Relaxed structures: Immm Li2PdO2(001) on P-4m2 InGaAs2(001) [zincblende (100)]

6 cells of Li2PdO2(001) on 4 of InGaAs2(001), with [100] along [110]; the film is strained by +4.3% and −2.3% in the plane and +0.1% along its normal. The learned potential PET-MAD placed the film on the substrate, for up to three pairs of terminations. DFT then relaxed up to 6 Å on each side of the interface, with the rest of the substrate held and the rest of the film rigid, and the same atoms of each slab alone.

The interface (32 As, 16 Ga, 16 In, 60 Li, 60 O and 30 Pd atoms), relaxed in r2SCAN+rVV10:
214
Lattice="4.1287 4.1287 0 -8.2574 8.2574 0 0 0 60.48" pbc="T T F"
As -2.066 3.893 7.803
As 2.06 4.356 7.801
Ga -2.064 6.188 7.77
As -6.194 8.022 7.803
As -2.068 8.484 7.801
Ga -6.193 10.317 7.77
In -0.003 4.122 9.493
In 4.126 4.124 9.49
In -4.131 8.251 9.493
In -0.003 8.253 9.49
As -0.003 2.058 11.111
As -4.132 6.186 11.111
As 0.005 6.189 11.111
As -4.124 10.318 11.111
Ga -2.064 2.064 12.464
Ga 2.064 2.064 12.464
Ga -6.193 6.193 12.464
Ga -2.064 6.193 12.464
As -2.064 4.129 13.827
As 2.064 4.129 13.827
As -6.193 8.257 13.827
As -2.064 8.257 13.827
In 0 0 15.429
In -4.129 4.129 15.429
In 0 4.129 15.429
In -4.129 8.257 15.429
As 0 2.064 17.03
As -4.129 6.193 17.03
As 0 6.193 17.03
As -4.129 10.322 17.03
Ga -2.064 2.064 18.393
Ga 2.064 2.064 18.393
Ga -6.193 6.193 18.393
Ga -2.064 6.193 18.393
As -2.064 4.129 19.756
As 2.064 4.129 19.756
As -6.193 8.257 19.756
As -2.064 8.257 19.756
In 0 0 21.358
In -4.129 4.129 21.358
In 0 4.129 21.358
In -4.129 8.257 21.358
As 0 2.064 22.959
As -4.129 6.193 22.959
As 0 6.193 22.959
As -4.129 10.322 22.959
Ga -2.064 2.064 24.322
Ga 2.064 2.064 24.322
Ga -6.193 6.193 24.322
Ga -2.064 6.193 24.322
As 2.001 4.137 25.611
As -6.127 8.248 25.611
As -2.069 4.132 25.748
As -2.053 8.254 25.749
In -8.256 8.256 27.044
In 0.036 4.109 27.327
In -4.161 8.275 27.326
In -4.125 4.127 27.402
As 0.429 1.91 28.783
As -4.552 10.474 28.785
As 0.048 6.137 29.044
As -4.17 6.246 29.043
Ga 2.357 5.824 29.495
Ga -6.479 6.559 29.495
Li 2.067 2.066 30.958
Li -0.812 4.85 31.172
Li -3.311 7.535 31.172
Li -8.253 8.256 31.228
O 2.641 5.519 31.416
O -6.758 6.868 31.416
O 0.64 3.468 31.507
O -4.757 8.921 31.507
Li -5.209 5.563 31.581
Li 1.087 6.821 31.581
O -4.12 4.131 31.726
O -2.057 6.196 31.728
Pd -0.372 2.403 32.851
Pd 1.653 4.48 32.873
Pd -5.774 7.914 32.872
Pd -3.751 9.992 32.851
Pd -3.087 5.168 33.083
Pd -1.033 7.229 33.083
O 0.668 3.405 34.281
O 2.738 5.497 34.292
O -6.866 6.903 34.292
O -4.797 8.995 34.281
O -4.127 4.137 34.503
O -2.063 6.202 34.502
Li 0.001 0.008 34.743
Li 2.065 2.072 34.746
Li -2.764 2.765 34.801
Li -0.702 4.83 34.789
Li -5.49 5.509 34.801
Li -3.424 7.572 34.789
Li -0.354 2.393 35.658
Li 1.728 4.471 35.658
Li -5.855 7.93 35.657
Li -3.774 10.009 35.657
Li -3.097 5.171 35.781
Li -1.029 7.233 35.781
O 1.036 1.039 36.105
O 3.095 3.106 36.105
O -1.689 3.763 36.127
O 0.376 5.821 36.125
O -4.503 6.581 36.125
O -2.437 8.64 36.127
Pd 0.001 0.008 37.526
Pd 2.066 2.072 37.526
Pd -2.751 2.76 37.526
Pd -0.687 4.825 37.526
Pd -5.504 5.513 37.526
Pd -3.439 7.577 37.526
O 1.034 1.04 38.939
O 3.099 3.105 38.939
O -1.718 3.793 38.939
O 0.346 5.857 38.939
O -4.47 6.545 38.939
O -2.406 8.609 38.939
Li -0.344 2.416 39.355
Li 1.72 4.481 39.355
Li -3.096 5.169 39.355
Li -1.032 7.233 39.355
Li -5.849 7.921 39.355
Li -3.785 9.985 39.355
Li 0.001 0.009 40.283
Li 2.065 2.073 40.283
Li -2.752 2.761 40.283
Li -0.688 4.825 40.283
Li -5.505 5.514 40.283
Li -3.44 7.578 40.283
O -1.377 1.385 40.7
O 0.688 3.449 40.7
O -4.129 4.138 40.7
O -2.065 6.202 40.7
O -6.881 6.89 40.7
O -4.817 8.954 40.7
Pd -0.343 2.416 42.111
Pd 1.721 4.481 42.111
Pd -3.095 5.169 42.111
Pd -1.031 7.233 42.111
Pd -5.848 7.921 42.111
Pd -3.783 9.986 42.111
O -1.374 1.384 43.523
O 0.69 3.449 43.523
O -4.126 4.137 43.523
O -2.062 6.201 43.523
O -6.879 6.889 43.523
O -4.814 8.954 43.523
Li 0 0.008 43.939
Li 2.064 2.072 43.939
Li -2.752 2.76 43.939
Li -0.688 4.825 43.939
Li -5.505 5.513 43.939
Li -3.441 7.577 43.939
Li -0.344 2.417 44.867
Li 1.721 4.481 44.867
Li -3.096 5.17 44.867
Li -1.032 7.234 44.867
Li -5.849 7.922 44.867
Li -3.784 9.986 44.867
O 1.032 1.041 45.284
O 3.096 3.105 45.284
O -1.721 3.793 45.284
O 0.344 5.858 45.284
O -4.473 6.546 45.284
O -2.409 8.61 45.284
Pd 0.001 0.008 46.695
Pd 2.066 2.072 46.695
Pd -2.751 2.76 46.695
Pd -0.687 4.825 46.695
Pd -5.504 5.513 46.695
Pd -3.439 7.577 46.695
O 1.038 1.037 48.101
O 3.102 3.102 48.101
O -1.715 3.79 48.101
O 0.349 5.854 48.101
O -4.467 6.542 48.101
O -2.403 8.606 48.101
Li -0.34 2.414 48.525
Li 1.725 4.479 48.525
Li -3.092 5.167 48.525
Li -1.028 7.231 48.525
Li -5.845 7.919 48.525
Li -3.78 9.984 48.525
Li 0.003 0.004 49.425
Li 2.067 2.068 49.425
Li -2.749 2.756 49.425
Li -0.685 4.821 49.425
Li -5.502 5.509 49.425
Li -3.438 7.573 49.425
O -1.372 1.382 49.862
O 0.693 3.446 49.862
O -4.124 4.134 49.862
O -2.06 6.199 49.862
O -6.877 6.887 49.862
O -4.812 8.951 49.862
Pd -0.334 2.409 51.29
Pd 1.731 4.474 51.29
Pd -3.086 5.162 51.29
Pd -1.022 7.226 51.29
Pd -5.839 7.915 51.29
Pd -3.774 9.979 51.29
O -1.361 1.372 52.665
O 0.703 3.437 52.665
O -4.114 4.125 52.665
Li -0.685 4.805 52.733
O -2.049 6.189 52.665
O -6.866 6.877 52.665
Li 1.379 6.87 52.733
Li -3.438 7.558 52.733
O -4.802 8.941 52.665
Li -1.373 9.622 52.733
Li -6.19 10.31 52.733
Li -4.126 12.375 52.733

The strained slab of Immm Li2PdO2(001) alone (60 Li, 60 O and 30 Pd atoms), relaxed in r2SCAN+rVV10:
150
Lattice="4.1287 4.1287 0 -8.2574 8.2574 0 0 0 34.56" pbc="T T F"
Li -0.686 4.813 6.607
Li 1.376 6.879 6.608
Li -3.439 7.566 6.608
Li -1.376 9.632 6.607
Li -6.191 10.318 6.607
Li -4.128 12.384 6.608
O -1.37 1.379 6.715
O 0.696 3.442 6.715
O -4.122 4.132 6.715
O -2.056 6.195 6.715
O -6.875 6.884 6.715
O -4.809 8.947 6.715
Pd -0.34 2.414 8.099
Pd 1.724 4.478 8.099
Pd -3.092 5.166 8.099
Pd -1.028 7.23 8.099
Pd -5.845 7.918 8.099
Pd -3.78 9.983 8.099
O -1.376 1.385 9.527
O 0.689 3.449 9.527
O -4.128 4.138 9.527
O -2.063 6.201 9.527
O -6.881 6.89 9.527
O -4.816 8.954 9.527
Li 0.001 0.009 9.963
Li 2.066 2.072 9.963
Li -2.751 2.761 9.963
Li -0.686 4.825 9.963
Li -5.504 5.513 9.963
Li -3.439 7.578 9.963
Li -0.344 2.418 10.865
Li 1.721 4.482 10.865
Li -3.096 5.17 10.865
Li -1.032 7.235 10.865
Li -5.849 7.923 10.865
Li -3.784 9.987 10.865
O 1.033 1.041 11.29
O 3.097 3.106 11.29
O -1.72 3.794 11.29
O 0.345 5.858 11.29
O -4.472 6.546 11.29
O -2.408 8.611 11.29
Pd 0 0.01 12.697
Pd 2.064 2.074 12.697
Pd -2.753 2.763 12.697
Pd -0.689 4.827 12.697
Pd -5.505 5.515 12.697
Pd -3.441 7.579 12.697
O 1.033 1.042 14.109
O 3.097 3.107 14.109
O -1.72 3.795 14.109
O 0.345 5.859 14.109
O -4.472 6.547 14.109
O -2.408 8.612 14.109
Li -0.346 2.418 14.526
Li 1.719 4.483 14.526
Li -3.098 5.171 14.526
Li -1.034 7.235 14.526
Li -5.851 7.923 14.526
Li -3.786 9.988 14.526
Li -0.001 0.011 15.454
Li 2.063 2.075 15.454
Li -2.754 2.763 15.454
Li -0.689 4.828 15.454
Li -5.506 5.516 15.454
Li -3.442 7.58 15.454
O -1.378 1.387 15.871
O 0.686 3.452 15.871
O -4.131 4.14 15.871
O -2.066 6.204 15.871
O -6.883 6.892 15.871
O -4.819 8.957 15.871
Pd -0.345 2.418 17.281
Pd 1.72 4.483 17.281
Pd -3.097 5.171 17.281
Pd -1.033 7.235 17.281
Pd -5.849 7.923 17.281
Pd -3.785 9.988 17.281
O -1.376 1.386 18.693
O 0.689 3.451 18.693
O -4.128 4.139 18.693
O -2.064 6.203 18.693
O -6.88 6.891 18.693
O -4.816 8.956 18.693
Li -0.002 0.01 19.11
Li 2.063 2.074 19.11
Li -2.754 2.762 19.11
Li -0.69 4.827 19.11
Li -5.507 5.515 19.11
Li -3.442 7.579 19.11
Li -0.345 2.419 20.038
Li 1.719 4.484 20.038
Li -3.098 5.172 20.038
Li -1.033 7.236 20.038
Li -5.85 7.924 20.038
Li -3.786 9.989 20.038
O 1.03 1.043 20.455
O 3.094 3.108 20.455
O -1.722 3.796 20.455
O 0.342 5.86 20.455
O -4.475 6.548 20.455
O -2.411 8.612 20.455
Pd 0 0.01 21.865
Pd 2.064 2.074 21.865
Pd -2.753 2.763 21.865
Pd -0.689 4.827 21.865
Pd -5.505 5.515 21.865
Pd -3.441 7.579 21.865
O 1.036 1.039 23.272
O 3.1 3.104 23.272
O -1.717 3.792 23.272
O 0.348 5.856 23.272
O -4.469 6.544 23.272
O -2.405 8.609 23.272
Li -0.341 2.417 23.695
Li 1.723 4.481 23.695
Li -3.094 5.169 23.695
Li -1.03 7.233 23.695
Li -5.846 7.922 23.695
Li -3.782 9.986 23.695
Li 0.001 0.006 24.596
Li 2.066 2.07 24.596
Li -2.751 2.758 24.596
Li -0.687 4.823 24.596
Li -5.504 5.511 24.596
Li -3.439 7.575 24.596
O -1.373 1.384 25.032
O 0.691 3.448 25.032
O -4.126 4.136 25.032
O -2.062 6.201 25.032
O -6.878 6.889 25.032
O -4.814 8.953 25.032
Pd -0.336 2.412 26.461
Pd 1.729 4.476 26.461
Pd -3.088 5.164 26.461
Pd -1.024 7.229 26.461
Pd -5.84 7.917 26.461
Pd -3.776 9.981 26.461
O -1.363 1.374 27.835
O 0.701 3.439 27.835
O -4.115 4.127 27.835
O -2.051 6.191 27.835
O -6.868 6.879 27.835
O -4.804 8.944 27.835
Li -0.687 4.808 27.904
Li 1.377 6.872 27.904
Li -3.439 7.56 27.904
Li -1.375 9.624 27.904
Li -6.192 10.312 27.904
Li -4.128 12.377 27.904

The interface (32 As, 16 Ga, 16 In, 60 Li, 60 O and 30 Pd atoms), relaxed in r2SCAN+rVV10:
214
Lattice="4.1287 4.1287 0 -8.2574 8.2574 0 0 0 60.48" pbc="T T F"
In 0 0.005 7.745
In -4.129 4.133 7.745
As 0.001 2.473 7.994
As 0.002 5.793 7.996
As -4.128 6.602 7.994
As -4.127 9.921 7.996
Ga -2.065 2.064 9.445
Ga 2.063 2.063 9.446
Ga -2.065 6.191 9.446
Ga -2.065 10.321 9.445
As -2.076 4.127 10.843
As 2.077 4.128 10.842
As -6.205 8.255 10.843
As -2.051 8.256 10.842
In 0 0 12.44
In -4.129 4.129 12.44
In 0 4.129 12.44
In -4.129 8.257 12.44
As 0 2.064 14.042
As -4.129 6.193 14.042
As 0 6.193 14.042
As -4.129 10.322 14.042
Ga -2.064 2.064 15.405
Ga 2.064 2.064 15.405
Ga -6.193 6.193 15.405
Ga -2.064 6.193 15.405
As -2.064 4.129 16.767
As 2.064 4.129 16.767
As -6.193 8.257 16.767
As -2.064 8.257 16.767
In 0 0 18.369
In -4.129 4.129 18.369
In 0 4.129 18.369
In -4.129 8.257 18.369
As 0 2.064 19.971
As -4.129 6.193 19.971
As 0 6.193 19.971
As -4.129 10.322 19.971
Ga -2.064 2.064 21.334
Ga 2.064 2.064 21.334
Ga -6.193 6.193 21.334
Ga -2.064 6.193 21.334
As -2.064 4.129 22.696
As 2.064 4.129 22.696
As -6.193 8.257 22.696
As -2.064 8.257 22.696
In 0 0 24.298
In -4.129 4.129 24.298
In 0 4.129 24.298
In -4.129 8.257 24.298
As -0.045 2.08 25.841
As -4.087 10.306 25.841
As -4.112 6.207 25.943
As -0.02 6.178 25.943
Ga 2.062 2.064 27.096
Ga -6.201 6.209 27.293
Ga 2.068 6.176 27.293
Ga -2.067 6.193 27.386
As 2.506 4.008 28.583
As -6.64 8.378 28.585
As -2.326 4.06 28.797
As -1.806 8.325 28.797
In 0.134 3.752 29.323
In -4.266 8.63 29.322
Li 4.117 4.125 30.9
Li -2.82 2.847 31.164
Li -1.327 9.533 31.167
Li -6.201 10.309 31.346
O 0.591 3.448 31.481
O 2.713 5.536 31.522
O -4.731 8.921 31.482
O -2.733 10.97 31.522
O -2.071 6.186 31.718
O -0.01 8.254 31.731
Li -0.841 4.832 31.759
Li -3.301 7.539 31.761
Pd -0.4 2.405 32.908
Pd 1.701 4.469 32.886
Pd -5.844 7.903 32.886
Pd -3.744 9.967 32.909
Pd -3.107 5.149 33.087
Pd -1.037 7.224 33.086
O 0.679 3.43 34.327
O 2.734 5.467 34.321
O -6.879 6.906 34.321
O -4.82 8.938 34.327
O -2.07 6.185 34.509
O -0.008 8.251 34.506
Li 4.121 4.122 34.781
Li -0.702 4.814 34.845
Li 1.359 6.876 34.818
Li -3.439 7.556 34.845
Li -1.375 9.625 34.818
Li -6.199 10.313 34.783
Li -0.343 2.394 35.694
Li 1.711 4.449 35.695
Li -5.853 7.922 35.696
Li -3.8 9.977 35.694
Li -3.103 5.151 35.802
Li -1.039 7.22 35.802
O 1.022 1.027 36.137
O -5.165 11.344 36.137
O -1.701 3.747 36.155
O 0.363 5.817 36.157
O -4.505 6.554 36.157
O -2.442 8.624 36.155
Pd 2.058 2.056 37.558
Pd 4.122 4.121 37.558
Pd -0.695 4.809 37.558
Pd 1.37 6.873 37.558
Pd -3.447 7.561 37.558
Pd -1.383 9.626 37.558
O -1.726 3.777 38.97
O 0.339 5.841 38.97
O -4.478 6.529 38.97
O -2.414 8.594 38.97
O -7.231 9.282 38.97
O -5.166 11.346 38.97
Li -0.352 2.4 39.386
Li 1.712 4.465 39.386
Li -3.104 5.153 39.386
Li -1.04 7.217 39.386
Li -5.857 7.905 39.386
Li -3.792 9.97 39.386
Li 2.057 2.057 40.314
Li 4.121 4.122 40.314
Li -0.696 4.81 40.314
Li 1.369 6.874 40.314
Li -3.448 7.562 40.314
Li -1.384 9.626 40.314
O 0.68 3.434 40.731
O 2.744 5.498 40.731
O -2.073 6.186 40.731
O -0.008 8.25 40.731
O -4.825 8.938 40.731
O -2.761 11.003 40.731
Pd -0.351 2.4 42.142
Pd 1.714 4.465 42.142
Pd -3.103 5.153 42.142
Pd -1.039 7.217 42.142
Pd -5.856 7.905 42.142
Pd -3.791 9.97 42.142
O 0.683 3.433 43.554
O 2.747 5.497 43.554
O -2.07 6.185 43.554
O -0.006 8.25 43.554
O -4.822 8.938 43.554
O -2.758 11.002 43.554
Li 2.056 2.056 43.97
Li 4.121 4.121 43.97
Li -0.696 4.809 43.97
Li 1.368 6.873 43.97
Li -3.448 7.561 43.97
Li -1.384 9.626 43.97
Li -0.351 2.401 44.898
Li 1.713 4.466 44.898
Li -3.104 5.154 44.898
Li -1.04 7.218 44.898
Li -5.856 7.906 44.898
Li -3.792 9.97 44.898
O 1.024 1.025 45.315
O 3.088 3.089 45.315
O -1.729 3.778 45.315
O 0.336 5.842 45.315
O -4.481 6.53 45.315
O -2.417 8.594 45.315
Pd 2.058 2.056 46.726
Pd 4.122 4.121 46.726
Pd -0.695 4.809 46.726
Pd 1.37 6.873 46.726
Pd -3.447 7.561 46.726
Pd -1.383 9.626 46.726
O -1.723 3.774 48.133
O 0.342 5.838 48.133
O -4.475 6.526 48.133
O -2.411 8.591 48.133
O -7.228 9.279 48.133
O -5.163 11.343 48.133
Li -0.348 2.399 48.556
Li 1.717 4.463 48.556
Li -3.1 5.151 48.556
Li -1.036 7.215 48.556
Li -5.853 7.904 48.556
Li -3.788 9.968 48.556
Li -0.693 4.805 49.456
Li 1.371 6.869 49.456
Li -3.446 7.557 49.456
Li -1.381 9.622 49.456
Li -6.198 10.31 49.456
Li -4.134 12.374 49.456
O 0.685 3.43 49.893
O 2.749 5.495 49.893
O -2.068 6.183 49.893
O -0.003 8.247 49.893
O -4.82 8.935 49.893
O -2.756 10.999 49.893
Pd -0.342 2.394 51.322
Pd 1.723 4.458 51.322
Pd -3.094 5.146 51.322
Pd -1.03 7.211 51.322
Pd -5.847 7.899 51.322
Pd -3.782 9.963 51.322
O 0.695 3.421 52.696
O 2.759 5.485 52.696
O -2.057 6.173 52.696
O 0.007 8.238 52.696
O -4.81 8.926 52.696
O -2.745 10.99 52.696
Li -0.693 4.79 52.765
Li 1.371 6.854 52.765
Li -3.446 7.542 52.765
Li -1.381 9.606 52.765
Li -6.198 10.294 52.765
Li -4.134 12.359 52.765
